Relaxed structures from a DFT study of an adlayer of ZrCp on Si-terminated ZrSi2(021) (axes c < a < b)

They can include metastable forms and reference structures, such as a clean host or a free molecule. Learned potentials proposed many of the starting structures, and made any amorphous part.

A slab (C5H5Si60Zr31), relaxed in rev-vdW-DF2 with the first 50 atoms held:
101
Lattice="12.395 0 0 -1.3933 12.3164 0 0 0 30" pbc="T T F"
Si 7.082 2.377 6
Si 4.324 4.841 6
Si 1.566 7.304 6
Si 11.204 9.767 6
Si 8.446 12.23 6
Si 2.045 2.289 6.352
Si 11.682 4.753 6.352
Si 8.925 7.216 6.352
Si 6.167 9.679 6.352
Si 3.409 12.143 6.352
Zr 0.223 0.25 7.045
Zr 9.861 2.713 7.045
Zr 7.103 5.177 7.045
Zr 4.345 7.64 7.045
Zr 1.588 10.103 7.045
Zr 7.454 0.019 7.301
Zr 4.696 2.482 7.301
Zr 1.939 4.946 7.301
Zr -0.819 7.409 7.301
Zr 8.818 9.872 7.301
Si 2.875 0.443 7.994
Si 0.117 2.906 7.994
Si 9.754 5.369 7.994
Si 6.997 7.833 7.994
Si 4.239 10.296 7.994
Si 10.233 0.355 8.345
Si 7.476 2.818 8.345
Si 4.718 5.282 8.345
Si 1.96 7.745 8.345
Si -0.797 10.208 8.345
Si 5.992 1.158 9.291
Si 3.235 3.621 9.291
Si 0.477 6.085 9.291
Si 10.114 8.548 9.291
Si 7.357 11.011 9.291
Si 0.956 1.07 9.642
Si 10.593 3.533 9.642
Si 7.835 5.997 9.642
Si 5.078 8.46 9.642
Si 2.32 10.923 9.642
Zr 8.771 1.494 10.335
Zr 6.014 3.957 10.335
Zr 3.256 6.421 10.335
Zr 0.499 8.884 10.335
Zr 10.136 11.347 10.335
Zr 3.607 1.263 10.591
Zr 0.849 3.726 10.591
Zr 10.487 6.189 10.591
Zr 7.729 8.653 10.591
Zr 4.971 11.116 10.591
Si 11.438 1.693 11.267
Si 8.67 4.156 11.253
Si 5.913 6.619 11.253
Si 3.154 9.092 11.267
Si 0.399 11.547 11.273
Si 6.401 1.616 11.66
Si 3.644 4.079 11.66
Si 0.889 6.558 11.666
Si 10.533 9.016 11.686
Si 7.781 11.474 11.666
Si 2.194 2.445 12.605
Si -0.548 4.901 12.584
Si 9.059 7.367 12.602
Si 6.296 9.86 12.584
Si 3.547 12.308 12.605
Si 9.509 2.262 12.993
Si 6.735 4.766 12.964
Si 3.936 7.24 12.992
Si 1.187 9.667 13.018
Si 10.836 12.12 13.017
Zr 7.642 0.22 13.647
Zr 2.117 5.155 13.647
Zr 4.892 2.702 13.674
Zr -0.658 7.594 13.687
Zr 8.984 10.052 13.687
Zr 9.489 4.945 13.778
Zr 6.604 7.521 13.777
Zr 2.524 0.051 13.868
Zr -0.22 2.505 13.857
Zr 3.878 9.916 13.857
Si 10.389 0.517 14.534
Si 7.647 2.887 14.54
Si 4.766 5.46 14.539
Si 2.104 7.919 14.534
Si -0.647 10.377 14.546
Si 5.108 0.178 14.945
Si 2.36 2.632 14.945
Si -0.395 5.068 14.927
Si 6.445 10.03 14.928
Si 9.123 7.438 14.978
Zr 7.09 5.165 15.787
H 7.266 2.901 17.974
C 7.183 3.985 17.969
H 4.964 4.321 17.963
C 5.971 4.733 17.968
H 9.325 4.654 17.975
C 8.267 4.907 17.975
C 6.306 6.115 17.981
C 7.721 6.221 17.987
H 5.602 6.944 17.973
H 8.288 7.149 18.004

A slab (C5H5Si60Zr31), relaxed in rev-vdW-DF2 with the first 50 atoms held:
101
Lattice="12.395 0 0 -1.3933 12.3164 0 0 0 30" pbc="T T F"
Si 7.082 2.377 6
Si 4.324 4.841 6
Si 1.566 7.304 6
Si 11.204 9.767 6
Si 8.446 12.23 6
Si 2.045 2.289 6.352
Si 11.682 4.753 6.352
Si 8.925 7.216 6.352
Si 6.167 9.679 6.352
Si 3.409 12.143 6.352
Zr 0.223 0.25 7.045
Zr 9.861 2.713 7.045
Zr 7.103 5.177 7.045
Zr 4.345 7.64 7.045
Zr 1.588 10.103 7.045
Zr 7.454 0.019 7.301
Zr 4.696 2.482 7.301
Zr 1.939 4.946 7.301
Zr -0.819 7.409 7.301
Zr 8.818 9.872 7.301
Si 2.875 0.443 7.994
Si 0.117 2.906 7.994
Si 9.754 5.369 7.994
Si 6.997 7.833 7.994
Si 4.239 10.296 7.994
Si 10.233 0.355 8.345
Si 7.476 2.818 8.345
Si 4.718 5.282 8.345
Si 1.96 7.745 8.345
Si -0.797 10.208 8.345
Si 5.992 1.158 9.291
Si 3.235 3.621 9.291
Si 0.477 6.085 9.291
Si 10.114 8.548 9.291
Si 7.357 11.011 9.291
Si 0.956 1.07 9.642
Si 10.593 3.533 9.642
Si 7.835 5.997 9.642
Si 5.078 8.46 9.642
Si 2.32 10.923 9.642
Zr 8.771 1.494 10.335
Zr 6.014 3.957 10.335
Zr 3.256 6.421 10.335
Zr 0.499 8.884 10.335
Zr 10.136 11.347 10.335
Zr 3.607 1.263 10.591
Zr 0.849 3.726 10.591
Zr 10.487 6.189 10.591
Zr 7.729 8.653 10.591
Zr 4.971 11.116 10.591
Si 11.437 1.693 11.267
Si 8.67 4.156 11.253
Si 5.913 6.619 11.253
Si 3.154 9.092 11.267
Si 0.399 11.547 11.273
Si 6.401 1.616 11.66
Si 3.644 4.079 11.66
Si 0.889 6.558 11.666
Si 10.533 9.016 11.686
Si 7.781 11.474 11.666
Si 2.194 2.445 12.605
Si -0.548 4.901 12.584
Si 9.059 7.367 12.602
Si 6.296 9.86 12.584
Si 3.547 12.308 12.605
Si 9.509 2.262 12.993
Si 6.736 4.766 12.963
Si 3.936 7.241 12.992
Si 1.187 9.667 13.017
Si 10.837 12.12 13.017
Zr 7.642 0.22 13.647
Zr 2.117 5.155 13.647
Zr 4.892 2.702 13.673
Zr -0.658 7.594 13.687
Zr 8.984 10.053 13.687
Zr 9.488 4.945 13.778
Zr 6.604 7.521 13.777
Zr 2.524 0.051 13.868
Zr -0.22 2.505 13.857
Zr 3.878 9.916 13.857
Si 10.39 0.517 14.534
Si 7.647 2.886 14.541
Si 4.765 5.46 14.538
Si 2.104 7.919 14.534
Si -0.646 10.378 14.546
Si 5.108 0.178 14.945
Si 2.361 2.633 14.945
Si -0.395 5.068 14.928
Si 6.444 10.03 14.928
Si 9.124 7.439 14.978
Zr 7.087 5.163 15.787
H 4.816 4.779 17.943
H 6.76 2.898 17.96
C 6.911 3.975 17.963
H 9.146 4.166 17.996
C 8.168 4.643 17.991
C 5.887 4.966 17.953
C 7.919 6.041 18.001
C 6.513 6.245 17.974
H 8.675 6.823 18.029
H 6.004 7.206 17.966

A slab (C10H10Si60Zr32), relaxed in rev-vdW-DF2 with the first 50 atoms held:
112
Lattice="12.395 0 0 -1.3933 12.3164 0 0 0 30" pbc="T T F"
Si 7.082 2.377 6
Si 4.324 4.841 6
Si 1.566 7.304 6
Si 11.204 9.767 6
Si 8.446 12.23 6
Si 2.045 2.289 6.352
Si 11.682 4.753 6.352
Si 8.925 7.216 6.352
Si 6.167 9.679 6.352
Si 3.409 12.143 6.352
Zr 0.223 0.25 7.045
Zr 9.861 2.713 7.045
Zr 7.103 5.177 7.045
Zr 4.345 7.64 7.045
Zr 1.588 10.103 7.045
Zr 7.454 0.019 7.301
Zr 4.696 2.482 7.301
Zr 1.939 4.946 7.301
Zr -0.819 7.409 7.301
Zr 8.818 9.872 7.301
Si 2.875 0.443 7.994
Si 0.117 2.906 7.994
Si 9.754 5.369 7.994
Si 6.997 7.833 7.994
Si 4.239 10.296 7.994
Si 10.233 0.355 8.345
Si 7.476 2.818 8.345
Si 4.718 5.282 8.345
Si 1.96 7.745 8.345
Si -0.797 10.208 8.345
Si 5.992 1.158 9.291
Si 3.235 3.621 9.291
Si 0.477 6.085 9.291
Si 10.114 8.548 9.291
Si 7.357 11.011 9.291
Si 0.956 1.07 9.642
Si 10.593 3.533 9.642
Si 7.835 5.997 9.642
Si 5.078 8.46 9.642
Si 2.32 10.923 9.642
Zr 8.771 1.494 10.335
Zr 6.014 3.957 10.335
Zr 3.256 6.421 10.335
Zr 0.499 8.884 10.335
Zr 10.136 11.347 10.335
Zr 3.607 1.263 10.591
Zr 0.849 3.726 10.591
Zr 10.487 6.189 10.591
Zr 7.729 8.653 10.591
Zr 4.971 11.116 10.591
Si 11.422 1.7 11.251
Si 8.669 4.153 11.259
Si 5.919 6.625 11.266
Si 3.152 9.081 11.259
Si 0.405 11.541 11.251
Si 6.404 1.619 11.68
Si 3.656 4.094 11.668
Si 0.888 6.545 11.68
Si 10.532 9.003 11.66
Si 7.763 11.477 11.66
Si 2.199 2.462 12.573
Si 11.812 4.913 12.609
Si 9.062 7.393 12.59
Si 6.328 9.835 12.589
Si 3.555 12.291 12.612
Si 9.474 2.295 12.972
Si 6.688 4.76 12.997
Si 3.977 7.181 12.998
Si 1.216 9.673 12.972
Si 10.853 12.148 12.964
Zr 9.008 10.083 13.64
Zr 7.635 0.22 13.701
Zr 4.86 2.675 13.678
Zr 2.111 5.13 13.678
Zr -0.639 7.611 13.703
Zr 2.495 0.12 13.767
Zr -0.162 2.493 13.768
Zr 9.355 5.057 13.782
Zr 6.648 7.442 13.842
Zr 3.975 9.865 13.781
Si 10.401 0.424 14.538
Si 4.867 5.447 14.54
Si -0.748 10.383 14.54
Si 7.516 2.988 14.557
Si 2.125 7.804 14.555
Si 2.341 2.622 14.922
Si 9.219 7.575 14.937
Si 6.493 10.011 14.936
Si 5.016 0.053 14.992
Si -0.51 4.991 14.988
Zr 9.848 2.7 15.791
Zr 1.581 10.091 15.79
H 9.921 0.4 17.941
H 3.19 0.075 17.957
C 9.886 1.486 17.958
H 7.683 1.917 17.95
H 12.055 2.064 17.977
C 8.707 2.285 17.966
C 11.009 2.362 17.981
C 9.101 3.652 18
C 10.519 3.697 18.009
H 8.433 4.51 17.998
H 11.127 4.599 18.036
H 2.763 8.127 17.989
H 0.076 8.374 17.99
C 2.208 9.062 17.991
C 0.792 9.194 17.993
C 2.77 10.365 17.969
C 0.477 10.581 17.986
H 3.832 10.602 17.962
H -0.523 11.007 17.985
C 1.697 11.308 17.966

A slab (C10H10Si60Zr32), relaxed in rev-vdW-DF2 with the first 50 atoms held:
112
Lattice="12.395 0 0 -1.3933 12.3164 0 0 0 30" pbc="T T F"
Si 7.082 2.377 6
Si 4.324 4.841 6
Si 1.566 7.304 6
Si 11.204 9.767 6
Si 8.446 12.23 6
Si 2.045 2.289 6.352
Si 11.682 4.753 6.352
Si 8.925 7.216 6.352
Si 6.167 9.679 6.352
Si 3.409 12.143 6.352
Zr 0.223 0.25 7.045
Zr 9.861 2.713 7.045
Zr 7.103 5.177 7.045
Zr 4.345 7.64 7.045
Zr 1.588 10.103 7.045
Zr 7.454 0.019 7.301
Zr 4.696 2.482 7.301
Zr 1.939 4.946 7.301
Zr -0.819 7.409 7.301
Zr 8.818 9.872 7.301
Si 2.875 0.443 7.994
Si 0.117 2.906 7.994
Si 9.754 5.369 7.994
Si 6.997 7.833 7.994
Si 4.239 10.296 7.994
Si 10.233 0.355 8.345
Si 7.476 2.818 8.345
Si 4.718 5.282 8.345
Si 1.96 7.745 8.345
Si -0.797 10.208 8.345
Si 5.992 1.158 9.291
Si 3.235 3.621 9.291
Si 0.477 6.085 9.291
Si 10.114 8.548 9.291
Si 7.357 11.011 9.291
Si 0.956 1.07 9.642
Si 10.593 3.533 9.642
Si 7.835 5.997 9.642
Si 5.078 8.46 9.642
Si 2.32 10.923 9.642
Zr 8.771 1.494 10.335
Zr 6.014 3.957 10.335
Zr 3.256 6.421 10.335
Zr 0.499 8.884 10.335
Zr 10.136 11.347 10.335
Zr 3.607 1.263 10.591
Zr 0.849 3.726 10.591
Zr 10.487 6.189 10.591
Zr 7.729 8.653 10.591
Zr 4.971 11.116 10.591
Si 11.422 1.7 11.248
Si 0.406 11.541 11.248
Si 8.669 4.153 11.26
Si 5.918 6.625 11.266
Si 3.153 9.08 11.259
Si 6.404 1.619 11.68
Si 3.657 4.094 11.669
Si 0.889 6.546 11.68
Si 10.532 9.002 11.66
Si 7.762 11.477 11.66
Si 2.201 2.463 12.573
Si 11.813 4.913 12.609
Si 9.061 7.392 12.589
Si 6.327 9.835 12.589
Si 3.555 12.292 12.611
Si 9.474 2.295 12.973
Si 6.691 4.756 13.002
Si 3.976 7.182 13.001
Si 1.217 9.671 12.972
Si 10.852 12.148 12.96
Zr 9.007 10.083 13.639
Zr 7.634 0.22 13.703
Zr 4.861 2.674 13.681
Zr 2.111 5.13 13.68
Zr -0.639 7.61 13.703
Zr 2.494 0.12 13.765
Zr -0.161 2.491 13.765
Zr 9.358 5.056 13.783
Zr 6.648 7.442 13.842
Zr 3.973 9.867 13.782
Si 10.4 0.423 14.534
Si 4.867 5.447 14.54
Si -0.749 10.381 14.531
Si 7.523 2.987 14.565
Si 2.124 7.807 14.564
Si 2.341 2.621 14.922
Si 9.218 7.576 14.936
Si 6.492 10.011 14.936
Si 5.014 0.052 14.991
Si -0.51 4.988 14.989
Zr 9.865 2.697 15.793
Zr 1.569 10.101 15.792
H 3.281 0.118 17.921
H 9.339 0.443 17.94
H 11.867 1.398 17.913
C 0.437 10.731 17.946
H -0.528 11.231 17.901
C 1.707 11.362 17.948
C 9.627 1.492 17.962
C 10.959 1.994 17.955
H 7.652 2.555 18.027
C 8.738 2.605 18.003
C 10.893 3.41 17.988
C 9.522 3.793 18.014
H 11.748 4.083 17.991
H 9.143 4.813 18.038
H -0.136 8.565 17.979
C 2.045 9.085 18.028
C 0.644 9.324 17.988
C 2.706 10.342 17.998
H 3.782 10.499 18.02
H 2.526 8.11 18.064

A slab (C10H10Si60Zr32), relaxed in rev-vdW-DF2 with the first 50 atoms held:
112
Lattice="12.395 0 0 -1.3933 12.3164 0 0 0 30" pbc="T T F"
Si 7.082 2.377 6
Si 4.324 4.841 6
Si 1.566 7.304 6
Si 11.204 9.767 6
Si 8.446 12.23 6
Si 2.045 2.289 6.352
Si 11.682 4.753 6.352
Si 8.925 7.216 6.352
Si 6.167 9.679 6.352
Si 3.409 12.143 6.352
Zr 0.223 0.25 7.045
Zr 9.861 2.713 7.045
Zr 7.103 5.177 7.045
Zr 4.345 7.64 7.045
Zr 1.588 10.103 7.045
Zr 7.454 0.019 7.301
Zr 4.696 2.482 7.301
Zr 1.939 4.946 7.301
Zr -0.819 7.409 7.301
Zr 8.818 9.872 7.301
Si 2.875 0.443 7.994
Si 0.117 2.906 7.994
Si 9.754 5.369 7.994
Si 6.997 7.833 7.994
Si 4.239 10.296 7.994
Si 10.233 0.355 8.345
Si 7.476 2.818 8.345
Si 4.718 5.282 8.345
Si 1.96 7.745 8.345
Si -0.797 10.208 8.345
Si 5.992 1.158 9.291
Si 3.235 3.621 9.291
Si 0.477 6.085 9.291
Si 10.114 8.548 9.291
Si 7.357 11.011 9.291
Si 0.956 1.07 9.642
Si 10.593 3.533 9.642
Si 7.835 5.997 9.642
Si 5.078 8.46 9.642
Si 2.32 10.923 9.642
Zr 8.771 1.494 10.335
Zr 6.014 3.957 10.335
Zr 3.256 6.421 10.335
Zr 0.499 8.884 10.335
Zr 10.136 11.347 10.335
Zr 3.607 1.263 10.591
Zr 0.849 3.726 10.591
Zr 10.487 6.189 10.591
Zr 7.729 8.653 10.591
Zr 4.971 11.116 10.591
Si 5.92 6.614 11.249
Si 3.149 9.09 11.249
Si 11.434 1.699 11.265
Si 8.668 4.154 11.258
Si 0.396 11.543 11.259
Si 6.404 1.619 11.68
Si 3.652 4.077 11.661
Si 0.883 6.551 11.661
Si 10.527 9.009 11.68
Si 7.779 11.483 11.668
Si 2.182 2.467 12.59
Si -0.552 4.909 12.59
Si 9.071 7.365 12.611
Si 6.322 9.852 12.573
Si 3.54 12.304 12.61
Si 9.492 2.254 12.998
Si 6.731 4.746 12.972
Si 3.973 7.221 12.963
Si 1.202 9.684 12.973
Si 10.811 12.148 12.999
Zr 2.128 5.157 13.642
Zr 7.626 0.203 13.678
Zr 4.876 2.684 13.704
Zr -0.639 7.61 13.703
Zr 8.982 10.064 13.679
Zr 2.477 0.131 13.782
Zr -0.232 2.516 13.843
Zr 9.489 4.938 13.781
Zr 6.618 7.51 13.766
Zr 3.961 9.882 13.765
Si 10.381 0.52 14.54
Si 4.768 5.457 14.539
Si 2.128 7.814 14.539
Si 7.639 2.878 14.556
Si -0.754 10.378 14.56
Si 2.338 2.649 14.937
Si -0.389 5.084 14.937
Si 6.464 10.012 14.921
Si 5.003 0.062 14.989
Si 9.136 7.442 14.992
Zr 7.096 5.167 15.79
Zr 1.584 10.094 15.791
H 2.49 0.007 17.983
H 8.299 3.21 17.988
H 5.609 3.432 17.99
C 7.735 4.14 17.99
C 6.318 4.257 17.994
C 8.283 5.449 17.969
C 5.989 5.641 17.988
H 9.342 5.697 17.964
H 4.983 6.055 17.987
C 7.2 6.381 17.968
H 7.288 7.465 17.962
H 0.749 7.965 17.973
H 3.375 8.593 17.963
C 1.165 8.97 17.981
C 2.548 9.3 17.981
C 0.421 10.184 17.988
H -0.662 10.271 17.999
C 2.661 10.713 17.982
C 1.347 11.265 17.982
H 3.592 11.276 17.983

A slab (C10H10Si60Zr32), relaxed in rev-vdW-DF2 with the first 50 atoms held:
112
Lattice="12.395 0 0 -1.3933 12.3164 0 0 0 30" pbc="T T F"
Si 7.082 2.377 6
Si 4.324 4.841 6
Si 1.566 7.304 6
Si 11.204 9.767 6
Si 8.446 12.23 6
Si 2.045 2.289 6.352
Si 11.682 4.753 6.352
Si 8.925 7.216 6.352
Si 6.167 9.679 6.352
Si 3.409 12.143 6.352
Zr 0.223 0.25 7.045
Zr 9.861 2.713 7.045
Zr 7.103 5.177 7.045
Zr 4.345 7.64 7.045
Zr 1.588 10.103 7.045
Zr 7.454 0.019 7.301
Zr 4.696 2.482 7.301
Zr 1.939 4.946 7.301
Zr -0.819 7.409 7.301
Zr 8.818 9.872 7.301
Si 2.875 0.443 7.994
Si 0.117 2.906 7.994
Si 9.754 5.369 7.994
Si 6.997 7.833 7.994
Si 4.239 10.296 7.994
Si 10.233 0.355 8.345
Si 7.476 2.818 8.345
Si 4.718 5.282 8.345
Si 1.96 7.745 8.345
Si -0.797 10.208 8.345
Si 5.992 1.158 9.291
Si 3.235 3.621 9.291
Si 0.477 6.085 9.291
Si 10.114 8.548 9.291
Si 7.357 11.011 9.291
Si 0.956 1.07 9.642
Si 10.593 3.533 9.642
Si 7.835 5.997 9.642
Si 5.078 8.46 9.642
Si 2.32 10.923 9.642
Zr 8.771 1.494 10.335
Zr 6.014 3.957 10.335
Zr 3.256 6.421 10.335
Zr 0.499 8.884 10.335
Zr 10.136 11.347 10.335
Zr 3.607 1.263 10.591
Zr 0.849 3.726 10.591
Zr 10.487 6.189 10.591
Zr 7.729 8.653 10.591
Zr 4.971 11.116 10.591
Si 5.92 6.614 11.249
Si 3.149 9.09 11.25
Si 11.433 1.699 11.265
Si 8.668 4.154 11.259
Si 0.396 11.543 11.258
Si 6.404 1.619 11.68
Si 3.652 4.077 11.661
Si 0.883 6.551 11.661
Si 10.527 9.009 11.68
Si 7.779 11.483 11.668
Si 2.182 2.466 12.59
Si -0.552 4.908 12.59
Si 9.07 7.364 12.611
Si 6.321 9.852 12.572
Si 3.54 12.304 12.611
Si 9.491 2.255 12.999
Si 6.731 4.746 12.973
Si 3.971 7.222 12.964
Si 1.202 9.685 12.972
Si 10.81 12.149 12.998
Zr 2.128 5.157 13.642
Zr 7.626 0.204 13.679
Zr 4.876 2.684 13.703
Zr -0.638 7.61 13.703
Zr 8.982 10.064 13.678
Zr 2.476 0.13 13.781
Zr -0.232 2.516 13.842
Zr 9.489 4.939 13.783
Zr 6.617 7.51 13.765
Zr 3.961 9.883 13.767
Si 10.381 0.521 14.54
Si 4.768 5.456 14.538
Si 2.128 7.815 14.54
Si 7.64 2.881 14.56
Si -0.757 10.378 14.558
Si 2.338 2.647 14.937
Si -0.388 5.084 14.937
Si 6.465 10.011 14.921
Si 5.004 0.062 14.991
Si 9.136 7.441 14.991
Zr 7.093 5.171 15.793
Zr 1.578 10.094 15.793
H 7.742 3.005 18
H 5.19 3.895 17.977
C 7.428 4.046 17.992
C 6.085 4.515 17.987
C 8.288 5.178 17.981
H 9.375 5.157 17.981
C 6.113 5.937 17.985
C 7.47 6.348 17.979
H 5.245 6.592 17.967
H 7.823 7.377 17.977
H 2.243 7.917 17.986
H -0.31 8.797 17.982
C 1.928 8.958 17.985
C 0.582 9.42 17.989
C 2.783 10.094 17.973
H 3.871 10.08 17.968
C 0.604 10.842 17.994
C 1.958 11.26 17.982
H -0.267 11.493 17.986
H 2.308 12.29 17.983

A slab (C15H15Si60Zr33), relaxed in rev-vdW-DF2 with the first 50 atoms held:
123
Lattice="12.395 0 0 -1.3933 12.3164 0 0 0 30" pbc="T T F"
Si 7.082 2.377 6
Si 4.324 4.841 6
Si 1.566 7.304 6
Si 11.204 9.767 6
Si 8.446 12.23 6
Si 2.045 2.289 6.352
Si 11.682 4.753 6.352
Si 8.925 7.216 6.352
Si 6.167 9.679 6.352
Si 3.409 12.143 6.352
Zr 0.223 0.25 7.045
Zr 9.861 2.713 7.045
Zr 7.103 5.177 7.045
Zr 4.345 7.64 7.045
Zr 1.588 10.103 7.045
Zr 7.454 0.019 7.301
Zr 4.696 2.482 7.301
Zr 1.939 4.946 7.301
Zr -0.819 7.409 7.301
Zr 8.818 9.872 7.301
Si 2.875 0.443 7.994
Si 0.117 2.906 7.994
Si 9.754 5.369 7.994
Si 6.997 7.833 7.994
Si 4.239 10.296 7.994
Si 10.233 0.355 8.345
Si 7.476 2.818 8.345
Si 4.718 5.282 8.345
Si 1.96 7.745 8.345
Si -0.797 10.208 8.345
Si 5.992 1.158 9.291
Si 3.235 3.621 9.291
Si 0.477 6.085 9.291
Si 10.114 8.548 9.291
Si 7.357 11.011 9.291
Si 0.956 1.07 9.642
Si 10.593 3.533 9.642
Si 7.835 5.997 9.642
Si 5.078 8.46 9.642
Si 2.32 10.923 9.642
Zr 8.771 1.494 10.335
Zr 6.014 3.957 10.335
Zr 3.256 6.421 10.335
Zr 0.499 8.884 10.335
Zr 10.136 11.347 10.335
Zr 3.607 1.263 10.591
Zr 0.849 3.726 10.591
Zr 10.487 6.189 10.591
Zr 7.729 8.653 10.591
Zr 4.971 11.116 10.591
Si 11.421 1.7 11.248
Si 5.92 6.613 11.25
Si 8.663 4.148 11.26
Si 3.145 9.092 11.256
Si 0.409 11.537 11.253
Si 6.399 1.615 11.673
Si 3.655 4.09 11.662
Si 0.882 6.551 11.678
Si 10.532 9 11.676
Si 7.775 11.482 11.661
Si 2.214 2.465 12.582
Si 11.83 4.905 12.601
Si 9.06 7.377 12.6
Si 6.32 9.868 12.58
Si 3.556 12.308 12.62
Si 9.506 2.305 12.955
Si 6.736 4.779 12.959
Si 3.955 7.234 12.97
Si 1.202 9.669 12.988
Si 10.866 12.134 12.96
Zr 7.654 0.241 13.699
Zr 4.892 2.708 13.703
Zr 9.436 5.006 13.745
Zr 2.115 5.149 13.671
Zr -0.648 7.598 13.732
Zr 8.999 10.066 13.665
Zr 2.499 0.126 13.771
Zr -0.157 2.494 13.753
Zr 6.619 7.517 13.752
Zr 3.964 9.89 13.775
Si 10.39 0.435 14.451
Si 4.787 5.447 14.464
Si 2.124 7.81 14.575
Si -0.757 10.378 14.559
Si 7.506 2.857 14.696
Si 2.351 2.637 14.931
Si 6.478 10.029 14.928
Si 5.023 0.076 15.006
Si -0.478 5 14.99
Si 9.146 7.472 14.987
Zr 9.941 2.646 15.85
Zr 7.059 5.276 15.849
Zr 1.575 10.113 15.806
H -0.015 1.043 17.199
H 4.7 6.991 17.209
C 11.489 1.561 17.549
H 7.163 8.034 17.483
H 8.535 12.266 17.536
C 5.583 6.458 17.552
C 10.196 0.988 17.716
C 6.882 7.004 17.688
H 2.832 0.155 17.916
C 11.407 2.931 17.899
H -0.168 3.645 17.872
H 4.808 4.385 17.904
C 5.642 5.084 17.917
H -0.685 10.799 17.931
H 0.246 8.27 18.022
C 0.852 9.174 18.02
C 0.361 10.507 17.964
C 2.661 10.59 18.013
H 3.683 10.962 18.028
C 1.478 11.386 17.954
C 7.753 5.971 18.139
H 2.938 8.372 18.109
C 2.271 9.228 18.059
C 9.316 2.007 18.17
C 10.067 3.216 18.28
C 6.979 4.783 18.289
H 8.262 1.87 18.402
H 8.812 6.093 18.354
H 7.333 3.821 18.645
H 9.702 4.174 18.632

A slab (C15H15Si60Zr33), relaxed in rev-vdW-DF2 with the first 50 atoms held:
123
Lattice="12.395 0 0 -1.3933 12.3164 0 0 0 30" pbc="T T F"
Si 7.082 2.377 6
Si 4.324 4.841 6
Si 1.566 7.304 6
Si 11.204 9.767 6
Si 8.446 12.23 6
Si 2.045 2.289 6.352
Si 11.682 4.753 6.352
Si 8.925 7.216 6.352
Si 6.167 9.679 6.352
Si 3.409 12.143 6.352
Zr 0.223 0.25 7.045
Zr 9.861 2.713 7.045
Zr 7.103 5.177 7.045
Zr 4.345 7.64 7.045
Zr 1.588 10.103 7.045
Zr 7.454 0.019 7.301
Zr 4.696 2.482 7.301
Zr 1.939 4.946 7.301
Zr -0.819 7.409 7.301
Zr 8.818 9.872 7.301
Si 2.875 0.443 7.994
Si 0.117 2.906 7.994
Si 9.754 5.369 7.994
Si 6.997 7.833 7.994
Si 4.239 10.296 7.994
Si 10.233 0.355 8.345
Si 7.476 2.818 8.345
Si 4.718 5.282 8.345
Si 1.96 7.745 8.345
Si -0.797 10.208 8.345
Si 5.992 1.158 9.291
Si 3.235 3.621 9.291
Si 0.477 6.085 9.291
Si 10.114 8.548 9.291
Si 7.357 11.011 9.291
Si 0.956 1.07 9.642
Si 10.593 3.533 9.642
Si 7.835 5.997 9.642
Si 5.078 8.46 9.642
Si 2.32 10.923 9.642
Zr 8.771 1.494 10.335
Zr 6.014 3.957 10.335
Zr 3.256 6.421 10.335
Zr 0.499 8.884 10.335
Zr 10.136 11.347 10.335
Zr 3.607 1.263 10.591
Zr 0.849 3.726 10.591
Zr 10.487 6.189 10.591
Zr 7.729 8.653 10.591
Zr 4.971 11.116 10.591
Si 11.421 1.7 11.249
Si 5.92 6.613 11.25
Si 8.664 4.148 11.26
Si 3.146 9.092 11.255
Si 0.409 11.537 11.255
Si 6.4 1.614 11.673
Si 3.655 4.09 11.661
Si 0.88 6.55 11.677
Si 10.531 9.001 11.677
Si 7.774 11.481 11.661
Si 2.215 2.463 12.581
Si 11.828 4.905 12.601
Si 9.059 7.378 12.601
Si 6.32 9.865 12.581
Si 3.556 12.306 12.619
Si 9.508 2.303 12.958
Si 6.738 4.777 12.956
Si 3.955 7.236 12.965
Si 1.201 9.669 12.987
Si 10.864 12.135 12.964
Zr 7.655 0.238 13.702
Zr 4.894 2.706 13.699
Zr 9.431 5.01 13.746
Zr 2.112 5.148 13.667
Zr -0.65 7.598 13.731
Zr 8.998 10.068 13.668
Zr 2.5 0.125 13.774
Zr -0.155 2.495 13.752
Zr 6.619 7.514 13.754
Zr 3.963 9.888 13.775
Si 10.39 0.437 14.461
Si 4.783 5.445 14.451
Si 2.125 7.806 14.573
Si -0.756 10.377 14.559
Si 7.51 2.85 14.696
Si 2.356 2.638 14.928
Si 6.477 10.024 14.93
Si 5.026 0.076 15.006
Si -0.481 5 14.989
Si 9.146 7.477 14.99
Zr 9.961 2.669 15.848
Zr 1.573 10.1 15.807
Zr 7.032 5.246 15.852
H 11.93 0.508 17.223
H 5.247 7.545 17.183
H 0.275 3.083 17.511
H 4.329 5.022 17.51
C 5.823 6.696 17.544
C 11.292 1.324 17.556
C 11.679 2.679 17.704
C 5.344 5.363 17.7
H 9.319 0.308 17.878
C 9.916 1.218 17.904
C 7.191 6.714 17.914
H 7.843 7.585 17.9
H -0.769 10.035 17.923
H 0.893 7.905 17.974
C 1.193 8.951 17.99
C 2.529 9.437 18.046
C 0.317 10.074 17.956
C 2.48 10.855 18.04
C 1.115 11.254 17.983
H 0.749 12.278 17.966
C 10.544 3.419 18.147
H 3.428 8.827 18.08
H 3.34 11.52 18.071
C 6.42 4.559 18.165
C 9.455 2.508 18.279
C 7.567 5.397 18.294
H 6.361 3.497 18.392
H 10.538 4.483 18.368
H 8.451 2.742 18.621
H 8.544 5.103 18.659
